Relaxed structures from a DFT study of the aqueous cleavage of the Si-N bond of SiCl(OH)2-NHSiH3 (a cluster model of nitride with leftover Cl) by H3PO4; 3 further explicit waters

They can include metastable forms and fragments. Learned potentials proposed many of the starting structures.

The reactants' complex (1 Cl, 15 H, 1 N, 9 O, 1 P and 2 Si atoms, singlet), relaxed in B3LYP-D4 in a continuum of water:
29
pbc="F F F"
O 1.015 -0.802 1.337
Si 1.642 -0.891 -0.167
O 0.527 -1.041 -1.349
Cl 2.708 -2.683 -0.284
N 2.617 0.477 -0.394
Si 2.93 1.441 -1.808
O -0.974 1.089 -1.542
P -1.945 1.43 -0.468
O -2.427 0.195 0.367
O -3.205 2.107 -1.15
O -1.47 2.476 0.585
O 0.262 1.658 2.268
O -0.746 -2.645 2.029
O -1.854 -2.195 -0.479
H 0.39 -1.523 1.649
H -0.045 -0.228 -1.493
H 3.12 0.778 0.445
H 2.326 0.758 -2.974
H 4.392 1.592 -2.015
H 2.346 2.8 -1.68
H -0.364 -3.529 2.146
H -2.272 -0.728 -0.025
H -3.909 2.4 -0.544
H -0.124 1.553 3.151
H 0.541 0.75 1.99
H -0.777 2.145 1.277
H -1.245 -2.687 1.183
H -1.02 -2.026 -0.972
H -2.445 -2.672 -1.081

The products' complex (1 Cl, 15 H, 1 N, 9 O, 1 P and 2 Si atoms, singlet), relaxed in B3LYP-D4 in a continuum of water:
29
pbc="F F F"
O -0.162 0.355 -2.605
Si 1.066 -0.655 -2.333
O 2.445 0.134 -2.06
Cl 1.372 -1.849 -3.996
N -1.424 1.32 1.331
Si -0.722 2.567 0.2
O 0.723 -1.701 -1.115
P 0.129 -1.852 0.361
O 1.124 -1.331 1.353
O -1.261 -1.278 0.388
O 0.086 -3.438 0.553
O -2.544 -0.482 -1.848
O 3.006 0.447 0.5
O 0.523 0.593 3.197
H -1.1 0.05 -2.419
H 0.752 -0.171 2.612
H -2.367 1.557 1.666
H -1.621 2.635 -0.964
H 0.627 2.079 -0.126
H -0.696 3.828 0.966
H 2.701 0.31 -1.102
H 2.347 -0.185 0.885
H -2.895 -1.226 -2.359
H -1.472 0.359 0.9
H -2.184 -0.877 -1.014
H -0.809 1.178 2.174
H 2.719 1.322 0.804
H 0.228 0.199 4.031
H -0.592 -3.888 0.021

An intermediate (1 Cl, 15 H, 1 N, 9 O, 1 P and 2 Si atoms, singlet), relaxed in B3LYP-D4 in a continuum of water:
29
pbc="F F F"
O 2.2 0.476 2.048
Si 0.958 0.089 1.034
O -0.596 0.605 1.208
Cl 0.589 -1.858 2.182
N 1.355 1.764 0.098
Si 2.876 1.838 -0.893
O 1.334 -0.742 -0.367
P 0.762 -1.472 -1.64
O 0.016 -0.368 -2.481
O 1.849 -2.094 -2.42
O -0.291 -2.519 -1.157
O -2.578 -0.96 2.239
O -2.614 -1.729 -0.44
O -1.923 0.871 -1.211
H 2.38 -0.176 2.742
H -1.248 0.021 1.669
H 1.357 2.513 0.802
H 3.895 0.99 -0.253
H 2.524 1.364 -2.243
H 3.3 3.253 -0.919
H -1.551 1.005 -0.309
H -0.738 0.134 -2.035
H -1.214 -2.191 -0.831
H 0.558 1.99 -0.511
H -2.649 -1.561 0.529
H -2.295 -1.604 2.908
H -3.372 -0.537 2.601
H -2.241 1.734 -1.518
H -2.641 -0.832 -0.832

An intermediate (1 Cl, 15 H, 1 N, 9 O, 1 P and 2 Si atoms, singlet), relaxed in B3LYP-D4 in a continuum of water:
29
pbc="F F F"
O -0.907 0.585 1.91
Si -1.227 -0.36 0.576
O -0.941 -2.001 0.762
Cl -3.453 -0.815 1.65
N -2.06 0.252 -0.778
Si -1.368 0.904 -2.23
O 0.347 -0.072 -0.123
P 1.736 -0.752 -0.162
O 1.771 -1.781 1.044
O 1.846 -1.558 -1.499
O 2.883 0.191 -0.06
O 2.794 2.377 1.184
O 0.408 2.916 1.59
O -0.186 -3.173 -1.713
H -1.646 0.646 2.535
H -1.635 -2.479 1.243
H -3.076 0.263 -0.719
H -0.508 2.088 -1.979
H -0.566 -0.09 -2.984
H -2.51 1.327 -3.081
H 0.024 3.345 0.808
H 0.89 -2.206 1.18
H 1.076 -2.206 -1.665
H 1.763 2.612 1.361
H 2.84 1.464 0.69
H 3.235 2.274 2.046
H -0.099 2.069 1.708
H -0.631 -2.917 -0.877
H -0.798 -2.906 -2.418

A reactant or product on its own (1 Cl, 4 H, 6 O, 1 P and 1 Si atoms, singlet), relaxed in B3LYP-D4 in a continuum of water:
13
pbc="F F F"
O 0.838 1.731 0.136
P -0.606 1.391 -0.416
O -1.669 1.914 0.624
O -0.922 1.89 -1.76
O -0.612 -0.173 -0.271
Si 0.376 -1.481 -0.103
O -0.504 -2.829 -0.165
O 1.095 -1.51 1.341
Cl 1.745 -1.377 -1.634
H -1.535 1.642 1.551
H 1.125 2.656 0.033
H -1.014 -3.062 -0.957
H 1.683 -0.791 1.621
